Orthorhombic Ti3SiC from first principles

The starting structure is a guess, made by putting other elements into another crystal's structure, and relaxing or resizing it with learned potentials.

Our DFT code relaxed the cell in r2SCAN, with our DFT code's soft PAW datasets, plane waves to 500 eV, Gaussian smearing of 0.1 eV. That geometry also served for the hybrid HSE06 (our DFT code). A copy was also relaxed with PBEsol (our DFT code) and the machine-learned potential PET-OMAD-S.

Computing times, on virtual CPUs of a shared AMD EPYC server
Method | k-points | One run
r2SCAN (our DFT code) | 5×11×3 | 2.6 min on 1 CPU
r2SCAN (VASP) | 5×11×3 | not given
PBEsol (our DFT code) | 5×11×3 | 69 s on 1 CPU
r2SCAN+D3(BJ)-ATM (our DFT code) | 5×11×3 | 2 min on 1 CPU
HSE06 (our DFT code) | 5×10×3 | 3.5 min on 8 CPUs
HISS (our DFT code) | 5×10×3 | 4.1 min on 8 CPUs
PET-OMAD-S | n/a | under 1 s on 1 CPU
One run is the wall time to compute the 20-atom cell from scratch, at fixed geometry with those k-points, plus any analysis of its bands, orbitals and charges, which differs between methods.

The formation energy's elemental references include diamond-cubic C. HSE06 tends to make a metal's bands too wide and its moments too large, so a GGA is often nearer to measurement. The density of states is a broadened average over interpolated bands, and can be 20% or more from the value at the Fermi level itself.

{"space_group": "Pnma (No. 62)", "abc_angstrom": [7.218, 3.15, 11.816], "angles": [90, 90, 90], "sites": [["C", "4c", 0.1576, 0.25, 0.0542], ["Si", "4c", 0.0814, 0.75, 0.3275], ["Ti", "4c", 0.0235, 0.25, 0.8962], ["Ti", "4c", 0.1672, 0.25, 0.4985], ["Ti", "4c", 0.2955, 0.25, 0.2086]]}

Property | r2SCAN | HSE06 | PBEsol | PET-OMAD-S
Formation energy (eV/atom) | −0.909 | n/a | −0.887 | −0.894
Volume per atom (Å³) | 13.43 | n/a | 13.15 | 13.19
Bulk modulus (GPa) | n/a | n/a | 171 | 149
Density of states within 0.4 eV of E_F (states/eV per atom) | 0.57 | 0.42 | 0.63 | n/a
Shear modulus (GPa) | n/a | n/a | 119 | 104
Debye temperature from elasticity (K) | n/a | n/a | 706 | 660
Highest phonon at Γ (cm⁻¹) | n/a | n/a | 667 | 637

It has no band gap in r2SCAN, and the states at the Fermi level are mainly Ti d. It has none in HSE06 or HISS either.

At 0 K, PBEsol finds no imaginary vibration at the zone centre.